Relaxed structures: C2/c Lu2SiO5(20-1) on Pnma ThSe2(101)

2 cells of Lu2SiO5(20-1) on 2 of ThSe2(101), with [112] along [010]; the film is strained by −3.5% and −4.8% in the plane and +2.5% along its normal. The learned potential PET-MAD placed the film on the substrate, for up to three pairs of terminations. DFT then relaxed up to 6 Å on each side of the interface, with the rest of the substrate held and the rest of the film rigid, and the same atoms of each slab alone.

The interface (48 Lu, 120 O, 64 Se, 24 Si and 32 Th atoms), relaxed in r2SCAN+rVV10:
288
Lattice="-8.8648 0 0 -4.4324 -11.8518 0 0 0 60.48" pbc="T T F"
Se -5.526 -0.234 6.782
Se -1.093 -0.234 6.782
Th -7.747 -0.819 8.459
Th -3.314 -0.819 8.459
Se -9.987 -3.19 8.758
Se -5.555 -3.19 8.758
Se -9.971 -6.689 9.422
Se -5.538 -6.689 9.422
Se -9.966 -11.188 10.16
Se -5.534 -11.188 10.16
Th -7.761 -4.758 10.196
Th -3.329 -4.758 10.196
Se -7.757 -1.926 11.252
Se -3.324 -1.926 11.252
Th -9.975 -8.7 11.66
Th -5.542 -8.7 11.66
Se -7.756 -6.925 12.101
Se -3.324 -6.925 12.101
Se -9.974 -4.185 12.618
Se -5.542 -4.185 12.618
Se -12.191 -10.406 12.915
Se -7.759 -10.406 12.915
Th -5.54 -0.995 12.928
Th -1.108 -0.995 12.928
Se -9.973 -7.757 14.536
Se -5.54 -7.757 14.536
Th -7.757 -5.191 14.507
Th -3.324 -5.191 14.507
Se -7.757 -2.112 14.871
Se -3.324 -2.112 14.871
Se -9.973 -11.289 15.434
Se -5.54 -11.289 15.434
Th -12.189 -9.428 15.921
Th -7.757 -9.428 15.921
Se -9.973 -4.384 16.254
Se -5.54 -4.384 16.254
Se -7.757 -6.735 17.071
Se -3.324 -6.735 17.071
Th -5.541 -1.691 17.404
Th -1.108 -1.691 17.404
Se -12.189 -11.682 17.891
Se -7.757 -11.682 17.891
Se -9.973 -9.007 18.454
Se -5.541 -9.007 18.454
Th -9.973 -5.929 18.818
Th -5.54 -5.929 18.818
Se -7.757 -3.362 18.789
Se -3.324 -3.362 18.789
Th -12.189 -10.078 20.341
Th -7.757 -10.078 20.341
Se -5.54 -0.793 20.37
Se -1.108 -0.793 20.37
Se -7.757 -7 20.706
Se -3.324 -7 20.706
Se -9.973 -4.325 21.268
Se -5.54 -4.325 21.268
Th -7.757 -2.464 21.756
Th -3.324 -2.464 21.756
Se -9.973 -9.271 22.088
Se -5.54 -9.271 22.088
Se -12.189 -11.622 22.905
Se -7.757 -11.622 22.905
Th -9.973 -6.578 23.238
Th -5.54 -6.578 23.238
Se -7.757 -4.717 23.725
Se -3.324 -4.717 23.725
Se -5.54 -2.042 24.288
Se -1.108 -2.042 24.288
Se -7.757 -8.249 24.623
Se -3.324 -8.249 24.623
Th -9.973 -10.816 24.652
Th -5.54 -10.816 24.652
Th -3.316 -2.973 26.132
Se -9.931 -5.717 26.193
Se -5.606 -5.723 26.179
Th -7.786 -3.218 26.258
Se -7.814 -0.034 26.533
Se -7.723 -11.816 26.576
Se -10.005 -9.19 27.135
Se -5.459 -9.162 27.103
Th -7.74 -7.452 27.478
Th -3.32 -7.287 27.573
Se -5.615 -2.242 27.903
Se -1.054 -2.316 28.086
Se -3.414 -4.581 28.5
Se -7.77 -4.89 28.782
Th -5.353 -11.362 28.981
Th -9.843 -11.403 29.076
Se -7.612 -9.594 29.721
Se -12.104 -9.481 29.715
Th -10.159 -4.027 30.621
Th -5.614 -3.586 30.67
Se -3.469 -1.398 30.692
Se -7.541 -0.969 30.707
Se -3.553 -5.893 31.199
Se -7.753 -5.175 31.946
O -1.413 -3.021 32.561
O -8.337 -8.507 32.711
O -5.403 -3.374 32.87
O -12.101 -9.325 33.224
Lu -11.747 -11.398 33.412
Lu -5.091 -5.592 33.528
O -9.837 -10.514 33.741
Lu -10.227 -8.456 33.808
Lu -3.642 -2.465 33.798
O -8.51 -1.425 33.842
Si -7.299 -8.615 33.899
O -6.192 -7.401 33.935
Si -9.479 -2.72 33.943
O -3.249 -4.486 34
O -3.357 -0.358 34.004
O -10.082 -6.288 34.08
O -6.384 -9.864 34.44
O -5.845 -0.952 34.353
O -3.719 -6.788 34.64
Si -9.155 -11.64 34.659
Lu -8.077 -6.036 34.751
Si -2.538 -5.692 34.8
O -8.644 -3.84 34.751
Lu -1.422 -0.091 34.834
Lu -4.391 -8.78 34.876
Lu -6.638 -2.819 34.963
O -1.762 -2.271 35.002
O -12.841 -10.968 35.204
O -8.249 -8.25 35.215
O -6.215 -4.915 35.186
O -4.585 -2.61 35.835
O -11.186 -8.611 35.86
O -8.912 -11.126 36.159
O -2.198 -5.193 36.277
O -6.178 -11.58 36.793
O -8.36 -5.67 36.784
Lu -7.376 -9.642 36.887
Lu -9.552 -3.762 36.94
O -5.069 -9.109 37.089
O -7.242 -3.163 37.102
Lu -12.981 -11.08 37.371
Si -10.789 -8.63 37.411
Lu -6.337 -5.179 37.365
Si -4.136 -2.684 37.384
O -6.879 -0.607 37.44
O -4.684 -6.54 37.469
O -9.218 -8.872 37.74
O -2.554 -2.889 37.659
O -6.918 -7.696 37.918
O -9.117 -1.749 37.876
Si -5.324 -7.863 38.145
Si -7.524 -1.911 38.144
Lu -9.724 -11.232 38.228
O -11.474 -9.859 38.229
Lu -3.094 -5.325 38.241
O -4.805 -3.932 38.175
O -11.029 -7.329 38.367
O -4.381 -1.403 38.367
Lu -8.764 -6.764 38.577
Lu -2.115 -0.838 38.577
O -7.688 -10.751 38.78
O -9.904 -4.825 38.78
O -4.911 -11.431 39.376
O -7.128 -5.505 39.376
O -4.882 -8.007 39.685
O -7.098 -2.081 39.685
O -9.912 -11.602 40.311
O -3.264 -5.676 40.311
Lu -11.673 -7.895 40.492
Lu -5.025 -1.969 40.492
O -9.606 -6.786 40.726
O -2.957 -0.86 40.726
Si -4.716 -11.018 40.906
Lu -8.045 -10.615 40.894
Si -6.932 -5.092 40.906
Lu -10.261 -4.689 40.894
O -7.699 -8.45 40.962
O -1.05 -2.524 40.962
O -12.526 -9.815 41.16
O -5.877 -3.889 41.16
O -10.077 -9.129 41.473
O -3.428 -3.203 41.473
O -6.034 -10.498 41.675
Lu -5.682 -8.334 41.737
Si -9.018 -7.928 41.726
O -8.25 -4.572 41.675
Lu -7.899 -2.408 41.737
Si -2.37 -2.003 41.726
O -6.344 -6.236 41.903
O -8.56 -0.311 41.903
Lu -10.924 -11.052 42.134
Lu -4.275 -5.126 42.134
O -3.817 -7.342 42.319
O -6.033 -1.416 42.319
O -8.853 -10.936 42.946
O -2.205 -5.01 42.946
O -8.825 -7.511 43.255
O -2.176 -1.585 43.255
O -6.044 -8.191 43.849
O -8.261 -2.265 43.849
Lu -7.183 -6.254 44.052
Lu -0.534 -0.328 44.052
O -11.567 -11.616 44.261
O -4.918 -5.69 44.261
Lu -3.99 -7.685 44.417
Lu -6.207 -1.759 44.417
Si -8.427 -11.083 44.476
O -11.165 -9.078 44.505
Si -10.643 -5.157 44.476
O -4.517 -3.152 44.505
O -6.842 -11.23 44.71
O -9.058 -5.304 44.71
O -4.549 -10.209 45.029
O -6.765 -4.283 45.029
O -2.441 -6.432 45.235
O -4.658 -0.506 45.235
Si -11.829 -10.354 45.261
Lu -9.617 -7.822 45.32
Si -5.18 -4.428 45.261
Lu -2.968 -1.897 45.32
O -8.688 -9.82 45.474
O -2.039 -3.895 45.474
Lu -6.422 -9.256 45.684
Lu -8.638 -3.33 45.684
O -7.563 -7.317 45.888
O -0.914 -1.391 45.888
O -4.786 -7.997 46.483
O -7.002 -2.071 46.483
O -11.406 -10.499 46.793
O -4.757 -4.573 46.793
O -9.787 -8.168 47.418
O -3.139 -2.242 47.418
Lu -9.332 -10.387 47.6
Lu -2.683 -4.461 47.6
O -7.264 -9.277 47.834
O -9.481 -3.352 47.834
O -5.307 -10.9 47.942
O -7.523 -4.974 47.942
Si -4.591 -7.584 48.013
Lu -7.92 -7.181 48.001
Si -6.807 -1.658 48.013
Lu -1.271 -1.255 48.001
O -3.517 -6.387 48.244
O -5.734 -0.461 48.244
O -7.658 -11.634 48.486
O -9.874 -5.709 48.486
O -5.923 -7.016 48.704
O -8.139 -1.09 48.704
Lu -12.205 -10.81 48.801
Si -6.609 -10.432 48.786
Lu -5.556 -4.884 48.801
Si -8.825 -4.506 48.786
O -3.961 -8.682 49.086
O -6.178 -2.756 49.086
Lu -10.762 -7.557 49.314
Lu -4.113 -1.631 49.314
O -10.329 -9.811 49.456
O -3.681 -3.885 49.456
O -8.672 -7.619 50.038
O -2.024 -1.693 50.038
O -6.333 -10.208 50.343
O -8.55 -4.282 50.343
O -12.398 -10.836 50.963
O -5.75 -4.91 50.963
O -11.072 -6.098 51.118
O -4.423 -0.172 51.118
Lu -4.687 -8.979 51.355
Lu -6.903 -3.054 51.355
Lu -10.324 -10.351 51.453
Si -8.03 -7.928 51.473
O -6.416 -7.805 51.481
Lu -3.675 -4.425 51.453
Si -1.381 -2.003 51.473
O -8.632 -1.879 51.481
O -8.581 -9.306 52.1
O -11.44 -8.48 52.056
O -1.932 -3.38 52.1
O -4.792 -2.554 52.056
Lu -7.161 -10.896 52.425
Lu -9.377 -4.97 52.425
Si -2.643 -6.912 52.526
O -8.296 -6.763 52.549
Si -4.859 -0.986 52.526
O -1.648 -0.837 52.549
O -4.227 -6.511 52.654
Lu -6.299 -5.989 52.672
O -6.444 -0.585 52.654
Lu -8.515 -0.064 52.672
O -5.239 -10.149 53.02
O -7.455 -4.223 53.02
O -10.684 -6.171 53.652
O -4.036 -0.245 53.652

The strained slab of C2/c Lu2SiO5(20-1) alone (48 Lu, 120 O and 24 Si atoms), relaxed in r2SCAN+rVV10:
192
Lattice="-8.8648 0 0 -4.4324 -11.8518 0 0 0 34.56" pbc="T T F"
O -8.313 -8.614 6.787
O -1.665 -2.687 6.788
O -12.003 -9.349 7.412
O -5.355 -3.422 7.412
Lu -11.709 -11.427 7.748
Lu -5.061 -5.5 7.748
O -6.275 -7.279 7.826
O -8.488 -1.355 7.828
O -9.728 -10.638 7.917
Si -7.215 -8.63 7.926
O -3.08 -4.712 7.917
Si -9.431 -2.704 7.926
Lu -10.094 -8.593 7.999
Lu -3.446 -2.667 8
O -10.026 -6.459 8.307
O -3.377 -0.532 8.308
O -6.234 -9.858 8.401
O -8.452 -3.933 8.402
Si -9.139 -11.726 8.949
O -3.763 -6.807 8.866
Si -2.49 -5.8 8.948
O -5.979 -0.882 8.867
Lu -4.325 -8.817 9.05
Lu -8.045 -6.081 8.979
Lu -6.542 -2.891 9.05
Lu -1.396 -0.155 8.979
O -8.098 -8.312 9.317
O -1.449 -2.386 9.317
O -12.832 -10.973 9.428
O -6.183 -5.046 9.427
O -11.144 -8.638 10.04
O -4.496 -2.712 10.04
O -8.863 -11.087 10.391
O -2.215 -5.161 10.39
O -6.166 -11.576 10.948
O -8.382 -5.65 10.948
Lu -7.35 -9.639 11.093
Lu -9.566 -3.714 11.093
O -5.053 -9.089 11.264
O -7.27 -3.163 11.264
Lu -12.979 -11.08 11.579
Si -10.774 -8.623 11.601
Lu -6.33 -5.154 11.579
Si -4.126 -2.697 11.601
O -4.669 -6.514 11.674
O -6.885 -0.588 11.674
O -9.196 -8.835 11.909
O -2.548 -2.91 11.909
O -6.904 -7.669 12.09
O -9.12 -1.743 12.09
Si -5.309 -7.841 12.327
Si -7.525 -1.915 12.327
Lu -9.723 -11.23 12.421
O -11.459 -9.846 12.421
Lu -3.074 -5.304 12.421
O -4.811 -3.92 12.421
O -11.025 -7.32 12.553
O -4.376 -1.394 12.553
Lu -8.759 -6.756 12.763
Lu -2.111 -0.83 12.763
O -7.684 -10.743 12.967
O -9.9 -4.817 12.967
O -4.907 -11.422 13.562
O -7.123 -5.496 13.562
O -4.878 -7.998 13.871
O -7.094 -2.072 13.871
O -9.908 -11.594 14.497
O -3.26 -5.668 14.497
Lu -11.669 -7.886 14.678
Lu -5.02 -1.96 14.678
O -9.602 -6.777 14.913
O -2.953 -0.851 14.913
Si -4.711 -11.01 15.092
Lu -8.041 -10.607 15.08
O -7.695 -8.441 15.148
Si -6.928 -5.084 15.092
Lu -10.257 -4.681 15.08
O -1.046 -2.516 15.148
O -12.522 -9.806 15.346
O -5.873 -3.88 15.346
O -10.072 -9.12 15.659
O -3.424 -3.194 15.659
O -6.029 -10.489 15.861
Lu -5.678 -8.325 15.923
Si -9.014 -7.92 15.912
O -8.245 -4.563 15.861
Lu -7.894 -2.399 15.923
Si -2.365 -1.994 15.912
O -6.34 -6.228 16.089
O -8.556 -0.302 16.089
Lu -10.92 -11.043 16.32
Lu -4.271 -5.117 16.32
O -3.813 -7.334 16.505
O -6.029 -1.408 16.505
O -8.849 -10.927 17.132
O -2.2 -5.001 17.132
O -8.821 -7.503 17.441
O -2.172 -1.577 17.441
O -6.04 -8.183 18.036
O -8.256 -2.257 18.036
Lu -7.179 -6.245 18.238
Lu -0.53 -0.32 18.238
O -11.562 -11.607 18.448
O -4.914 -5.681 18.448
Lu -3.986 -7.676 18.604
Lu -6.202 -1.75 18.604
Si -8.423 -11.075 18.662
O -11.161 -9.07 18.691
Si -10.639 -5.149 18.662
O -4.512 -3.144 18.691
O -6.838 -11.221 18.896
O -9.054 -5.295 18.896
O -4.545 -10.2 19.215
O -6.761 -4.274 19.215
Si -11.825 -10.345 19.447
O -2.437 -6.423 19.421
Si -5.176 -4.419 19.447
O -4.653 -0.497 19.421
Lu -9.612 -7.814 19.506
Lu -2.963 -1.888 19.506
O -8.684 -9.812 19.66
O -2.035 -3.886 19.66
Lu -6.418 -9.248 19.87
Lu -8.634 -3.322 19.87
O -7.558 -7.309 20.074
O -0.91 -1.383 20.074
O -4.782 -7.988 20.669
O -6.998 -2.062 20.669
O -11.401 -10.49 20.979
O -4.753 -4.564 20.979
O -9.783 -8.159 21.604
O -3.134 -2.233 21.604
Lu -9.328 -10.378 21.786
Lu -2.679 -4.452 21.786
O -7.26 -9.269 22.02
O -9.476 -3.343 22.02
O -5.302 -10.892 22.128
O -7.519 -4.966 22.128
Si -4.586 -7.576 22.199
Lu -7.916 -7.173 22.188
Si -6.803 -1.65 22.199
Lu -1.267 -1.247 22.188
O -3.513 -6.378 22.43
O -5.729 -0.452 22.43
O -7.654 -11.626 22.672
O -9.87 -5.7 22.672
O -5.919 -7.008 22.89
O -8.135 -1.082 22.89
Lu -12.2 -10.801 22.987
Si -6.604 -10.423 22.972
Lu -5.552 -4.875 22.987
Si -8.821 -4.497 22.972
O -3.957 -8.674 23.272
O -6.173 -2.748 23.272
Lu -10.757 -7.548 23.5
Lu -4.109 -1.623 23.5
O -10.325 -9.803 23.642
O -3.676 -3.877 23.642
O -8.668 -7.611 24.225
O -2.019 -1.685 24.225
O -6.329 -10.199 24.529
O -8.545 -4.273 24.529
O -12.394 -10.828 25.149
O -5.745 -4.902 25.149
O -11.068 -6.089 25.304
O -4.419 -0.163 25.304
Lu -4.683 -8.971 25.541
Lu -6.899 -3.045 25.541
Lu -10.319 -10.342 25.639
Lu -3.671 -4.417 25.639
Si -8.025 -7.92 25.659
O -6.412 -7.797 25.667
Si -1.377 -1.994 25.659
O -8.628 -1.871 25.667
O -11.436 -8.472 26.242
O -4.787 -2.546 26.242
O -8.577 -9.297 26.286
O -1.928 -3.372 26.286
Lu -7.156 -10.887 26.611
Lu -9.373 -4.962 26.611
Si -2.639 -6.904 26.712
O -8.292 -6.754 26.735
Si -4.855 -0.978 26.712
O -1.644 -0.829 26.735
O -4.223 -6.502 26.84
O -6.439 -0.576 26.84
Lu -6.295 -5.981 26.858
Lu -8.511 -0.055 26.858
O -5.235 -10.14 27.206
O -7.451 -4.215 27.206
O -10.68 -6.163 27.839
O -4.031 -0.237 27.839
